Relaxed crystal structures

NaZr2AsTe2 (R-3m), relaxed in LDA:
{"group": "R-3m", "cell": {"a": 3.922, "c": 32.047}, "sites": [["Na", "3a", 0, 0, 0], ["Zr", "6c", 0, 0, 0.1236], ["As", "3b", 0, 0, 0.5], ["Te", "6c", 0, 0, 0.2671]]}
